Relaxed structures from a DFT study of B at the Σ9 (114)[1-10] symmetric tilt grain boundary in fcc Rh

They can include metastable forms and reference structures, such as a clean host or a free molecule. Learned potentials proposed many of the starting structures, and made any amorphous part.

A periodic cell (1 B and 216 Rh atoms), relaxed in r2SCAN with the first 32 atoms held:
217
Lattice="10.7498 0 0 5.3749 11.4019 0 0 0 24.5042" pbc="T T T"
Rh 3.359 2.843 0.064
Rh 6.047 2.843 0.064
Rh 8.734 2.843 0.064
Rh 11.422 2.843 0.064
Rh 6.047 10.683 0.658
Rh 8.734 10.683 0.658
Rh 11.422 10.683 0.658
Rh 14.109 10.683 0.658
Rh 3.359 6.33 1.08
Rh 6.047 6.33 1.08
Rh 8.734 6.33 1.08
Rh 11.422 6.33 1.08
Rh 2.016 1.375 1.727
Rh 4.703 1.375 1.727
Rh 7.39 1.375 1.727
Rh 10.078 1.375 1.727
Rh 3.359 7.076 22.777
Rh 6.047 7.076 22.777
Rh 8.734 7.076 22.777
Rh 11.422 7.076 22.777
Rh 2.016 0.629 23.424
Rh 4.703 0.629 23.424
Rh 7.39 0.629 23.424
Rh 10.078 0.629 23.424
Rh 4.703 4.982 23.847
Rh 7.39 4.982 23.847
Rh 10.078 4.982 23.847
Rh 12.766 4.982 23.847
Rh 4.703 8.544 24.44
Rh 7.39 8.544 24.44
Rh 10.078 8.544 24.44
Rh 12.766 8.544 24.44
Rh 2.015 4.123 2.221
Rh 4.702 4.125 2.218
Rh 7.39 4.121 2.229
Rh 10.077 4.124 2.218
Rh 6.045 8.623 2.236
Rh 8.734 8.623 2.236
Rh 11.422 8.623 2.237
Rh 14.107 8.623 2.237
Rh 6.044 11.061 3.188
Rh 8.737 11.061 3.188
Rh 11.426 11.058 3.19
Rh 14.104 11.059 3.19
Rh 4.702 6.622 3.372
Rh 7.391 6.624 3.371
Rh 10.079 6.622 3.372
Rh 12.766 6.62 3.373
Rh 3.361 2.267 3.846
Rh 6.05 2.268 3.837
Rh 8.73 2.267 3.837
Rh 11.42 2.267 3.845
Rh 4.7 9.164 4.436
Rh 7.39 9.163 4.434
Rh 10.08 9.164 4.436
Rh 12.765 9.165 4.442
Rh 6.049 4.728 4.645
Rh 8.731 4.728 4.645
Rh 3.36 4.727 4.655
Rh 11.42 4.727 4.655
Rh 2.016 0.361 5.303
Rh 4.714 0.377 5.3
Rh 7.391 0.373 5.323
Rh 10.068 0.377 5.3
Rh 6.049 7.231 5.625
Rh 8.732 7.231 5.625
Rh 11.419 7.233 5.625
Rh 14.111 7.233 5.625
Rh 2.016 2.86 6.111
Rh 4.731 2.859 6.105
Rh 7.39 2.851 6.127
Rh 10.05 2.859 6.105
Rh 6.048 9.859 6.618
Rh 8.733 9.859 6.618
Rh 11.422 9.874 6.626
Rh 14.108 9.875 6.626
Rh 4.709 5.34 6.91
Rh 7.39 5.327 6.925
Rh 10.072 5.34 6.91
Rh 12.765 5.352 6.918
Rh 0.58 0.899 7.561
Rh 3.452 0.899 7.561
Rh 6.064 0.972 7.605
Rh 8.718 0.972 7.604
Rh 4.704 7.936 7.815
Rh 7.391 7.929 7.816
Rh 10.077 7.936 7.816
Rh 12.766 7.94 7.815
B 2.016 2.121 8.28
Rh 6.068 3.427 8.422
Rh 8.713 3.427 8.422
Rh 3.458 3.518 8.424
Rh 11.323 3.518 8.425
Rh 7.39 10.46 8.896
Rh 10.086 10.464 8.899
Rh 12.765 10.472 8.887
Rh 15.445 10.464 8.899
Rh 6.049 6.037 9.061
Rh 8.732 6.037 9.061
Rh 3.356 6.052 9.066
Rh 11.425 6.052 9.066
Rh 7.392 1.573 10.042
Rh 6.046 8.468 10.023
Rh 8.736 8.468 10.023
Rh 11.423 8.476 10.025
Rh 14.108 8.476 10.025
Rh 4.731 1.569 10.059
Rh 10.052 1.569 10.059
Rh 2.017 1.524 10.256
Rh 7.391 4.331 10.548
Rh 4.713 4.337 10.561
Rh 10.068 4.337 10.561
Rh 12.765 4.343 10.566
Rh 6.044 10.755 11.2
Rh 8.737 10.755 11.2
Rh 11.426 10.776 11.184
Rh 14.105 10.776 11.184
Rh 3.358 6.423 11.611
Rh 6.047 6.42 11.607
Rh 8.733 6.42 11.607
Rh 11.422 6.423 11.611
Rh 3.361 2.862 12.22
Rh 6.049 2.855 12.209
Rh 8.731 2.855 12.209
Rh 11.419 2.862 12.22
Rh 4.702 8.557 12.33
Rh 7.39 8.554 12.333
Rh 10.077 8.557 12.33
Rh 12.764 8.559 12.329
Rh 4.702 0.72 12.923
Rh 7.39 0.716 12.927
Rh 10.077 0.72 12.923
Rh 2.015 0.705 12.967
Rh 7.39 5.071 13.346
Rh 10.077 5.076 13.35
Rh 4.703 5.076 13.35
Rh 12.765 5.075 13.352
Rh 6.045 10.024 13.997
Rh 8.735 10.024 13.997
Rh 11.421 10.026 13.991
Rh 14.108 10.026 13.991
Rh 2.016 2.778 14.519
Rh 4.705 2.779 14.51
Rh 7.391 2.777 14.508
Rh 10.077 2.779 14.51
Rh 6.048 7.282 14.487
Rh 8.734 7.282 14.486
Rh 11.422 7.28 14.49
Rh 14.11 7.28 14.49
Rh 2.015 0.334 15.484
Rh 4.704 0.34 15.463
Rh 7.39 0.339 15.462
Rh 10.077 0.34 15.463
Rh 3.359 4.783 15.64
Rh 6.047 4.782 15.638
Rh 8.734 4.782 15.637
Rh 11.422 4.783 15.64
Rh 4.703 9.135 16.107
Rh 7.391 9.133 16.111
Rh 10.079 9.135 16.107
Rh 12.766 9.134 16.106
Rh 3.362 2.236 16.711
Rh 6.048 2.235 16.71
Rh 8.733 2.235 16.71
Rh 11.419 2.236 16.711
Rh 4.702 6.678 16.913
Rh 7.389 6.676 16.913
Rh 10.076 6.678 16.913
Rh 12.764 6.678 16.914
Rh 6.043 11.021 17.595
Rh 8.737 11.021 17.595
Rh 11.422 11.022 17.591
Rh 14.107 11.022 17.591
Rh 2.016 4.178 17.888
Rh 4.704 4.178 17.887
Rh 7.391 4.178 17.887
Rh 10.077 4.179 17.887
Rh 6.046 8.55 18.388
Rh 8.734 8.551 18.388
Rh 11.422 8.551 18.386
Rh 14.108 8.551 18.387
Rh 2.015 1.522 18.889
Rh 4.703 1.521 18.889
Rh 7.39 1.521 18.89
Rh 10.076 1.521 18.89
Rh 3.36 6.08 19.184
Rh 6.047 6.08 19.184
Rh 8.734 6.079 19.184
Rh 11.421 6.079 19.184
Rh 7.391 10.425 19.863
Rh 10.079 10.424 19.864
Rh 12.766 10.424 19.863
Rh 15.453 10.424 19.864
Rh 3.359 3.464 20.067
Rh 6.047 3.463 20.067
Rh 8.733 3.463 20.067
Rh 11.421 3.464 20.066
Rh 4.701 7.967 20.665
Rh 7.389 7.967 20.665
Rh 10.077 7.967 20.665
Rh 12.764 7.967 20.665
Rh 0.671 0.919 21.137
Rh 3.359 0.919 21.137
Rh 6.046 0.919 21.137
Rh 8.733 0.919 21.137
Rh 4.703 5.36 21.311
Rh 7.39 5.36 21.311
Rh 10.077 5.36 21.311
Rh 12.765 5.36 21.311
Rh 2.015 2.923 22.268
Rh 4.702 2.923 22.268
Rh 7.39 2.923 22.268
Rh 10.077 2.923 22.268
Rh 6.045 9.822 22.285
Rh 8.733 9.822 22.285
Rh 11.421 9.821 22.286
Rh 14.107 9.822 22.286

A periodic cell (1 B and 216 Rh atoms), relaxed in r2SCAN with the first 32 atoms held:
217
Lattice="10.7498 0 0 5.3749 11.4019 0 0 0 24.5042" pbc="T T T"
Rh 3.359 2.843 0.064
Rh 6.047 2.843 0.064
Rh 8.734 2.843 0.064
Rh 11.422 2.843 0.064
Rh 6.047 10.683 0.658
Rh 8.734 10.683 0.658
Rh 11.422 10.683 0.658
Rh 14.109 10.683 0.658
Rh 3.359 6.33 1.08
Rh 6.047 6.33 1.08
Rh 8.734 6.33 1.08
Rh 11.422 6.33 1.08
Rh 2.016 1.375 1.727
Rh 4.703 1.375 1.727
Rh 7.39 1.375 1.727
Rh 10.078 1.375 1.727
Rh 3.359 7.076 22.777
Rh 6.047 7.076 22.777
Rh 8.734 7.076 22.777
Rh 11.422 7.076 22.777
Rh 2.016 0.629 23.424
Rh 4.703 0.629 23.424
Rh 7.39 0.629 23.424
Rh 10.078 0.629 23.424
Rh 4.703 4.982 23.847
Rh 7.39 4.982 23.847
Rh 10.078 4.982 23.847
Rh 12.766 4.982 23.847
Rh 4.703 8.544 24.44
Rh 7.39 8.544 24.44
Rh 10.078 8.544 24.44
Rh 12.766 8.544 24.44
Rh 2.015 4.123 2.222
Rh 4.702 4.123 2.221
Rh 7.389 4.123 2.221
Rh 10.077 4.124 2.222
Rh 6.045 8.623 2.235
Rh 8.733 8.622 2.234
Rh 11.42 8.621 2.234
Rh 14.108 8.622 2.234
Rh 6.047 11.061 3.191
Rh 8.737 11.058 3.188
Rh 11.422 11.056 3.184
Rh 14.107 11.058 3.187
Rh 4.703 6.622 3.37
Rh 7.39 6.622 3.37
Rh 10.077 6.622 3.37
Rh 12.766 6.623 3.371
Rh 3.359 2.267 3.835
Rh 6.046 2.267 3.837
Rh 8.734 2.267 3.835
Rh 11.421 2.269 3.835
Rh 4.702 9.165 4.433
Rh 7.391 9.165 4.433
Rh 10.078 9.163 4.433
Rh 12.764 9.163 4.433
Rh 3.358 4.726 4.645
Rh 6.046 4.727 4.646
Rh 8.733 4.726 4.645
Rh 11.421 4.728 4.642
Rh 2.016 0.377 5.311
Rh 4.707 0.374 5.307
Rh 7.387 0.374 5.307
Rh 10.078 0.377 5.311
Rh 6.046 7.229 5.621
Rh 8.731 7.227 5.621
Rh 11.421 7.227 5.621
Rh 14.111 7.227 5.621
Rh 2.016 2.854 6.11
Rh 4.705 2.851 6.106
Rh 7.387 2.85 6.106
Rh 10.077 2.854 6.11
Rh 6.046 9.869 6.609
Rh 8.735 9.871 6.61
Rh 11.421 9.874 6.611
Rh 14.108 9.872 6.61
Rh 4.705 5.325 6.92
Rh 7.388 5.325 6.92
Rh 10.074 5.326 6.916
Rh 12.768 5.326 6.916
Rh 0.672 0.971 7.561
Rh 3.367 0.97 7.564
Rh 6.047 0.976 7.576
Rh 8.727 0.97 7.564
Rh 4.704 7.933 7.806
Rh 7.39 7.933 7.806
Rh 10.076 7.935 7.804
Rh 12.767 7.935 7.804
Rh 3.379 3.433 8.374
Rh 6.047 3.443 8.398
Rh 8.714 3.433 8.374
Rh 11.422 3.445 8.375
Rh 7.391 10.472 8.855
Rh 10.076 10.487 8.86
Rh 12.767 10.486 8.86
Rh 15.451 10.473 8.855
Rh 11.421 6.041 9.04
Rh 3.359 6.038 9.056
Rh 6.046 6.042 9.059
Rh 8.734 6.038 9.056
Rh 2.037 1.559 9.876
Rh 10.058 1.559 9.876
Rh 4.707 1.586 9.981
Rh 7.389 1.586 9.982
Rh 6.047 8.49 10.011
Rh 8.735 8.491 10.007
Rh 11.422 8.506 9.988
Rh 14.109 8.491 10.007
Rh 2.031 4.306 10.514
Rh 4.697 4.32 10.535
Rh 7.396 4.32 10.534
Rh 10.063 4.306 10.514
Rh 11.421 10.801 11.149
Rh 6.046 10.817 11.151
Rh 8.734 10.798 11.15
Rh 14.109 10.798 11.15
Rh 3.385 6.439 11.588
Rh 6.046 6.426 11.598
Rh 8.708 6.439 11.588
Rh 11.421 6.483 11.573
Rh 11.421 2.464 11.952
Rh 3.364 2.79 12.168
Rh 6.046 2.824 12.175
Rh 8.728 2.791 12.168
B 11.422 4.423 12.192
Rh 4.704 8.578 12.314
Rh 7.388 8.577 12.315
Rh 10.072 8.572 12.309
Rh 12.769 8.572 12.31
Rh 4.71 0.683 12.929
Rh 7.382 0.683 12.929
Rh 2.057 0.627 12.985
Rh 10.035 0.627 12.985
Rh 4.697 5.085 13.343
Rh 7.396 5.085 13.343
Rh 10.03 5.236 13.454
Rh 12.812 5.236 13.454
Rh 6.046 9.986 14.024
Rh 8.748 9.992 14.024
Rh 11.421 10.011 14.007
Rh 14.094 9.992 14.024
Rh 1.996 2.799 14.434
Rh 10.098 2.799 14.434
Rh 4.696 2.779 14.477
Rh 7.398 2.78 14.477
Rh 6.048 7.27 14.488
Rh 8.704 7.347 14.562
Rh 11.423 7.335 14.564
Rh 14.141 7.347 14.562
Rh 2.014 0.34 15.481
Rh 4.703 0.339 15.466
Rh 7.391 0.339 15.466
Rh 10.079 0.34 15.481
Rh 6.047 4.772 15.638
Rh 3.371 4.771 15.655
Rh 8.723 4.771 15.655
Rh 11.422 4.764 15.666
Rh 10.079 9.147 16.142
Rh 12.766 9.147 16.142
Rh 4.708 9.154 16.145
Rh 7.388 9.154 16.146
Rh 3.357 2.246 16.686
Rh 6.047 2.24 16.688
Rh 8.737 2.246 16.686
Rh 11.422 2.252 16.682
Rh 4.706 6.678 16.922
Rh 7.385 6.678 16.922
Rh 10.073 6.677 16.927
Rh 12.768 6.677 16.927
Rh 6.046 11.034 17.606
Rh 8.733 11.035 17.605
Rh 11.421 11.03 17.599
Rh 14.109 11.035 17.604
Rh 2.021 4.175 17.896
Rh 4.709 4.171 17.896
Rh 7.385 4.171 17.897
Rh 10.073 4.174 17.896
Rh 6.047 8.554 18.403
Rh 8.735 8.556 18.405
Rh 11.421 8.554 18.405
Rh 14.108 8.555 18.404
Rh 2.013 1.539 18.881
Rh 4.699 1.538 18.875
Rh 7.394 1.538 18.875
Rh 10.079 1.539 18.881
Rh 3.362 6.081 19.189
Rh 6.047 6.08 19.19
Rh 8.732 6.081 19.189
Rh 11.422 6.079 19.189
Rh 7.391 10.432 19.87
Rh 10.079 10.431 19.869
Rh 12.765 10.431 19.869
Rh 15.453 10.431 19.87
Rh 3.361 3.468 20.074
Rh 6.046 3.464 20.078
Rh 8.732 3.468 20.075
Rh 11.421 3.468 20.072
Rh 4.702 7.97 20.673
Rh 7.389 7.971 20.673
Rh 10.077 7.971 20.674
Rh 12.764 7.971 20.674
Rh 0.671 0.927 21.134
Rh 3.359 0.928 21.132
Rh 6.046 0.926 21.129
Rh 8.733 0.927 21.132
Rh 4.703 5.362 21.316
Rh 7.389 5.362 21.316
Rh 10.077 5.363 21.314
Rh 12.765 5.363 21.314
Rh 2.015 2.925 22.27
Rh 4.702 2.924 22.271
Rh 7.39 2.924 22.271
Rh 10.077 2.925 22.27
Rh 6.046 9.828 22.288
Rh 8.733 9.827 22.286
Rh 11.42 9.828 22.288
Rh 14.108 9.826 22.287

A periodic cell (1 B and 215 Rh atoms), relaxed in r2SCAN with the first 32 atoms held:
216
Lattice="10.7498 0 0 5.3749 11.4019 0 0 0 24.5042" pbc="T T T"
Rh 3.359 2.843 0.064
Rh 6.047 2.843 0.064
Rh 8.734 2.843 0.064
Rh 11.422 2.843 0.064
Rh 6.047 10.683 0.658
Rh 8.734 10.683 0.658
Rh 11.422 10.683 0.658
Rh 14.109 10.683 0.658
Rh 3.359 6.33 1.08
Rh 6.047 6.33 1.08
Rh 8.734 6.33 1.08
Rh 11.422 6.33 1.08
Rh 2.016 1.375 1.727
Rh 4.703 1.375 1.727
Rh 7.39 1.375 1.727
Rh 10.078 1.375 1.727
Rh 3.359 7.076 22.777
Rh 6.047 7.076 22.777
Rh 8.734 7.076 22.777
Rh 11.422 7.076 22.777
Rh 2.016 0.629 23.424
Rh 4.703 0.629 23.424
Rh 7.39 0.629 23.424
Rh 10.078 0.629 23.424
Rh 4.703 4.982 23.847
Rh 7.39 4.982 23.847
Rh 10.078 4.982 23.847
Rh 12.766 4.982 23.847
Rh 4.703 8.544 24.44
Rh 7.39 8.544 24.44
Rh 10.078 8.544 24.44
Rh 12.766 8.544 24.44
Rh 2.014 4.119 2.225
Rh 4.702 4.12 2.227
Rh 7.39 4.12 2.227
Rh 10.076 4.119 2.226
Rh 6.045 8.621 2.24
Rh 8.733 8.622 2.24
Rh 11.42 8.622 2.24
Rh 14.107 8.622 2.24
Rh 6.047 11.058 3.198
Rh 8.734 11.06 3.199
Rh 11.422 11.06 3.199
Rh 14.109 11.061 3.198
Rh 4.702 6.617 3.377
Rh 7.391 6.617 3.377
Rh 10.078 6.617 3.374
Rh 12.765 6.617 3.375
Rh 3.358 2.264 3.848
Rh 6.046 2.263 3.848
Rh 8.734 2.264 3.847
Rh 11.421 2.259 3.847
Rh 4.702 9.161 4.443
Rh 7.391 9.162 4.443
Rh 10.077 9.162 4.444
Rh 12.765 9.162 4.444
Rh 11.421 4.716 4.648
Rh 3.354 4.721 4.665
Rh 6.046 4.72 4.652
Rh 8.738 4.722 4.665
Rh 2.017 0.372 5.331
Rh 4.704 0.373 5.331
Rh 7.39 0.373 5.33
Rh 10.076 0.372 5.331
Rh 6.046 7.223 5.628
Rh 8.734 7.222 5.63
Rh 11.421 7.216 5.627
Rh 14.108 7.222 5.63
Rh 2.013 2.841 6.134
Rh 4.699 2.843 6.132
Rh 7.393 2.843 6.132
Rh 10.081 2.841 6.134
Rh 6.046 9.874 6.627
Rh 8.733 9.871 6.628
Rh 11.421 9.869 6.626
Rh 14.109 9.871 6.628
Rh 4.703 5.317 6.923
Rh 7.39 5.317 6.923
Rh 10.082 5.314 6.929
Rh 12.759 5.315 6.929
Rh 0.672 0.969 7.603
Rh 3.364 0.962 7.614
Rh 6.047 0.964 7.607
Rh 8.729 0.962 7.613
Rh 4.702 7.934 7.812
Rh 7.391 7.934 7.812
Rh 10.086 7.926 7.811
Rh 12.757 7.926 7.811
Rh 3.351 3.424 8.416
Rh 6.046 3.424 8.401
Rh 8.742 3.424 8.416
Rh 11.421 3.431 8.441
Rh 7.39 10.473 8.883
Rh 10.085 10.46 8.887
Rh 12.756 10.459 8.887
Rh 15.452 10.473 8.883
Rh 3.359 6.032 9.043
Rh 6.046 6.031 9.046
Rh 8.734 6.032 9.043
Rh 11.421 6.044 9.101
Rh 2.014 1.579 10.027
Rh 4.706 1.554 10.032
Rh 7.389 1.554 10.031
Rh 10.08 1.579 10.026
Rh 11.422 8.42 10.018
Rh 6.047 8.474 10.012
Rh 8.743 8.472 10.023
Rh 14.101 8.472 10.023
Rh 4.707 4.295 10.512
Rh 7.387 4.295 10.512
Rh 10.085 4.362 10.541
Rh 12.758 4.362 10.541
Rh 11.421 10.707 11.201
Rh 6.046 10.754 11.181
Rh 8.73 10.779 11.162
Rh 14.112 10.778 11.162
Rh 3.426 6.394 11.539
Rh 8.667 6.394 11.54
Rh 6.046 6.407 11.586
Rh 3.355 2.861 12.188
Rh 6.045 2.856 12.189
Rh 8.737 2.861 12.188
Rh 11.421 2.856 12.169
Rh 10.107 8.393 12.321
Rh 12.735 8.392 12.322
Rh 4.684 8.542 12.321
Rh 7.407 8.542 12.32
B 11.419 6.739 12.669
Rh 2.017 0.72 12.899
Rh 4.705 0.713 12.898
Rh 7.387 0.713 12.898
Rh 10.074 0.72 12.899
Rh 10.095 5.169 13.248
Rh 12.747 5.17 13.248
Rh 4.693 5.072 13.331
Rh 7.4 5.072 13.332
Rh 6.046 10.024 13.961
Rh 8.753 10.014 13.95
Rh 11.421 10.026 13.958
Rh 14.089 10.014 13.95
Rh 2.002 2.802 14.466
Rh 4.697 2.779 14.484
Rh 7.395 2.779 14.484
Rh 10.09 2.802 14.466
Rh 6.047 7.279 14.478
Rh 8.7 7.293 14.53
Rh 14.144 7.293 14.529
Rh 11.422 7.324 14.662
Rh 2.021 0.339 15.431
Rh 4.703 0.341 15.439
Rh 7.389 0.341 15.438
Rh 10.072 0.339 15.431
Rh 3.351 4.785 15.608
Rh 6.047 4.78 15.622
Rh 8.742 4.785 15.608
Rh 11.421 4.775 15.619
Rh 4.705 9.152 16.091
Rh 7.39 9.152 16.091
Rh 10.069 9.154 16.103
Rh 12.775 9.155 16.103
Rh 3.356 2.236 16.681
Rh 6.047 2.24 16.686
Rh 8.737 2.236 16.681
Rh 11.421 2.236 16.675
Rh 4.704 6.683 16.904
Rh 7.387 6.682 16.904
Rh 10.065 6.673 16.921
Rh 12.775 6.673 16.921
Rh 6.046 11.033 17.572
Rh 8.73 11.032 17.577
Rh 11.421 11.031 17.578
Rh 14.111 11.032 17.577
Rh 2.014 4.175 17.875
Rh 4.698 4.179 17.867
Rh 7.395 4.179 17.867
Rh 10.079 4.175 17.875
Rh 6.047 8.557 18.374
Rh 8.732 8.557 18.383
Rh 11.421 8.555 18.381
Rh 14.111 8.557 18.382
Rh 2.012 1.533 18.872
Rh 4.7 1.528 18.872
Rh 7.392 1.528 18.872
Rh 10.079 1.533 18.872
Rh 3.362 6.08 19.181
Rh 6.046 6.08 19.176
Rh 8.731 6.08 19.181
Rh 11.421 6.081 19.182
Rh 7.389 10.43 19.849
Rh 15.454 10.431 19.849
Rh 10.078 10.431 19.851
Rh 12.766 10.431 19.851
Rh 6.046 3.47 20.05
Rh 3.359 3.468 20.058
Rh 8.733 3.468 20.058
Rh 11.421 3.468 20.062
Rh 4.702 7.969 20.659
Rh 7.388 7.969 20.658
Rh 10.076 7.972 20.662
Rh 12.764 7.972 20.662
Rh 0.671 0.923 21.128
Rh 3.358 0.924 21.128
Rh 6.046 0.924 21.126
Rh 8.734 0.924 21.128
Rh 4.705 5.361 21.31
Rh 7.387 5.361 21.31
Rh 10.075 5.363 21.308
Rh 12.766 5.363 21.308
Rh 2.015 2.924 22.264
Rh 4.703 2.924 22.263
Rh 7.389 2.924 22.262
Rh 10.076 2.924 22.265
Rh 6.045 9.823 22.276
Rh 8.732 9.825 22.279
Rh 11.42 9.826 22.278
Rh 14.108 9.825 22.279

A slab (1 B and 216 Rh atoms, net moment 3.5 μB), relaxed in r2SCAN with the first 32 atoms held:
217
Lattice="10.7498 0 0 5.3749 11.4019 0 0 0 37.09" pbc="T T F"
Rh 3.36 7.096 17.914
Rh 6.048 7.096 17.914
Rh 8.735 7.096 17.914
Rh 11.423 7.096 17.914
Rh 2.017 0.627 18.522
Rh 4.704 0.627 18.522
Rh 7.391 0.627 18.522
Rh 10.079 0.627 18.522
Rh 4.704 5.004 19.015
Rh 7.391 5.004 19.015
Rh 10.079 5.004 19.015
Rh 12.767 5.004 19.015
Rh 4.704 8.548 19.587
Rh 7.391 8.548 19.587
Rh 10.079 8.548 19.587
Rh 12.767 8.548 19.587
Rh 3.36 2.859 19.709
Rh 6.048 2.859 19.709
Rh 8.735 2.859 19.709
Rh 11.423 2.859 19.709
Rh 6.048 10.693 20.263
Rh 8.735 10.693 20.263
Rh 11.423 10.693 20.263
Rh 14.11 10.693 20.263
Rh 3.36 6.315 20.772
Rh 6.048 6.315 20.772
Rh 8.735 6.315 20.772
Rh 11.423 6.315 20.772
Rh 2.017 1.376 21.355
Rh 4.704 1.376 21.355
Rh 7.391 1.376 21.355
Rh 10.079 1.376 21.355
Rh 3.359 6.06 6.472
Rh 6.05 6.06 6.472
Rh 8.732 6.092 6.464
Rh 11.427 6.093 6.464
Rh 8.664 3.559 7.205
Rh 11.495 3.558 7.207
B 10.08 2.115 7.341
Rh 3.376 3.513 7.327
Rh 6.033 3.513 7.328
Rh 4.703 7.937 7.731
Rh 7.387 7.951 7.733
Rh 10.078 7.959 7.733
Rh 12.769 7.951 7.733
Rh 0.744 0.896 8.153
Rh 8.666 0.897 8.153
Rh 3.375 0.994 8.226
Rh 6.033 0.993 8.226
Rh 4.705 5.405 8.591
Rh 7.39 5.414 8.597
Rh 10.08 5.416 8.57
Rh 12.77 5.414 8.597
Rh 6.045 9.834 8.995
Rh 14.114 9.834 8.995
Rh 8.734 9.853 8.982
Rh 11.425 9.853 8.982
Rh 2.026 2.857 9.479
Rh 4.704 2.86 9.496
Rh 7.382 2.857 9.479
Rh 10.079 2.861 9.476
Rh 6.046 7.31 9.937
Rh 8.736 7.308 9.93
Rh 11.423 7.307 9.93
Rh 14.114 7.31 9.937
Rh 2.019 0.32 10.402
Rh 4.704 0.316 10.39
Rh 7.388 0.319 10.402
Rh 10.079 0.303 10.382
Rh 3.357 4.765 10.801
Rh 6.051 4.765 10.801
Rh 8.74 4.759 10.781
Rh 11.418 4.759 10.781
Rh 4.705 9.204 11.263
Rh 7.396 9.211 11.26
Rh 10.08 9.213 11.258
Rh 12.763 9.211 11.26
Rh 3.358 2.238 11.729
Rh 6.05 2.238 11.729
Rh 8.739 2.237 11.708
Rh 11.419 2.237 11.709
Rh 4.704 6.682 12.137
Rh 7.396 6.684 12.134
Rh 10.079 6.687 12.133
Rh 12.762 6.684 12.134
Rh 6.048 11.091 12.633
Rh 8.739 11.087 12.648
Rh 11.419 11.088 12.648
Rh 14.111 11.091 12.633
Rh 2.014 4.149 13.029
Rh 4.705 4.149 13.032
Rh 7.395 4.149 13.029
Rh 10.08 4.147 13.026
Rh 6.048 8.592 13.52
Rh 8.736 8.589 13.519
Rh 11.423 8.589 13.519
Rh 14.11 8.591 13.52
Rh 2.013 1.57 13.952
Rh 4.704 1.572 13.953
Rh 7.395 1.57 13.952
Rh 10.079 1.568 13.953
Rh 3.359 6.075 14.357
Rh 6.049 6.075 14.357
Rh 8.736 6.075 14.356
Rh 11.421 6.075 14.356
Rh 7.389 10.463 14.949
Rh 10.079 10.464 14.947
Rh 12.769 10.463 14.949
Rh 15.454 10.462 14.949
Rh 3.359 3.479 15.213
Rh 6.05 3.479 15.213
Rh 8.737 3.479 15.213
Rh 11.422 3.479 15.213
Rh 4.704 7.989 15.792
Rh 7.392 7.99 15.792
Rh 10.079 7.991 15.794
Rh 12.766 7.99 15.792
Rh 0.672 0.953 16.223
Rh 3.36 0.954 16.223
Rh 6.048 0.954 16.223
Rh 8.736 0.953 16.223
Rh 4.704 5.368 16.481
Rh 7.392 5.368 16.481
Rh 10.079 5.369 16.481
Rh 12.765 5.368 16.481
Rh 2.016 2.935 17.412
Rh 4.704 2.936 17.412
Rh 7.392 2.935 17.412
Rh 10.079 2.935 17.413
Rh 6.048 9.844 17.377
Rh 8.735 9.845 17.377
Rh 11.422 9.845 17.378
Rh 14.109 9.844 17.378
Rh 2.016 4.139 21.919
Rh 4.703 4.14 21.919
Rh 7.391 4.14 21.919
Rh 10.078 4.14 21.919
Rh 6.048 8.629 21.876
Rh 8.735 8.629 21.876
Rh 11.423 8.629 21.876
Rh 14.11 8.629 21.876
Rh 6.047 11.062 22.809
Rh 8.735 11.062 22.809
Rh 11.422 11.062 22.809
Rh 14.109 11.062 22.809
Rh 4.704 6.649 23.067
Rh 7.391 6.649 23.067
Rh 10.079 6.649 23.067
Rh 12.766 6.649 23.067
Rh 3.36 2.279 23.474
Rh 6.048 2.279 23.473
Rh 8.735 2.279 23.473
Rh 11.423 2.279 23.474
Rh 4.704 9.17 24.077
Rh 7.391 9.17 24.077
Rh 10.079 9.17 24.077
Rh 12.766 9.17 24.077
Rh 6.048 4.753 24.35
Rh 3.361 4.753 24.35
Rh 8.736 4.753 24.35
Rh 11.423 4.753 24.35
Rh 2.017 0.363 24.935
Rh 4.704 0.363 24.935
Rh 7.391 0.363 24.935
Rh 10.079 0.363 24.935
Rh 6.048 7.27 25.341
Rh 8.735 7.27 25.341
Rh 11.422 7.27 25.341
Rh 14.11 7.27 25.341
Rh 2.016 2.875 25.753
Rh 4.704 2.875 25.753
Rh 7.391 2.875 25.753
Rh 10.079 2.875 25.753
Rh 6.048 9.843 26.273
Rh 8.735 9.843 26.273
Rh 11.422 9.843 26.273
Rh 14.11 9.843 26.273
Rh 4.704 5.375 26.63
Rh 7.391 5.375 26.63
Rh 10.078 5.375 26.63
Rh 12.766 5.375 26.63
Rh 0.673 0.959 27.148
Rh 3.36 0.959 27.148
Rh 6.048 0.959 27.148
Rh 8.735 0.959 27.148
Rh 4.703 7.888 27.569
Rh 7.39 7.888 27.569
Rh 10.078 7.888 27.569
Rh 12.765 7.888 27.569
Rh 3.36 3.464 27.984
Rh 6.047 3.464 27.984
Rh 8.735 3.464 27.984
Rh 11.422 3.464 27.984
Rh 7.392 10.46 28.474
Rh 10.079 10.46 28.474
Rh 12.767 10.46 28.474
Rh 15.454 10.46 28.474
Rh 3.36 6.038 28.925
Rh 6.048 6.038 28.925
Rh 8.735 6.038 28.925
Rh 11.423 6.038 28.925
Rh 2.017 1.624 29.427
Rh 4.705 1.624 29.427
Rh 7.392 1.624 29.427
Rh 10.08 1.624 29.427
Rh 6.048 8.569 29.725
Rh 8.736 8.569 29.725
Rh 11.423 8.569 29.725
Rh 14.11 8.569 29.725
Rh 2.017 4.143 30.102
Rh 4.704 4.143 30.102
Rh 7.391 4.143 30.102
Rh 10.079 4.143 30.102
Rh 6.048 11.108 30.59
Rh 8.735 11.108 30.59
Rh 11.423 11.108 30.59
Rh 14.11 11.108 30.59
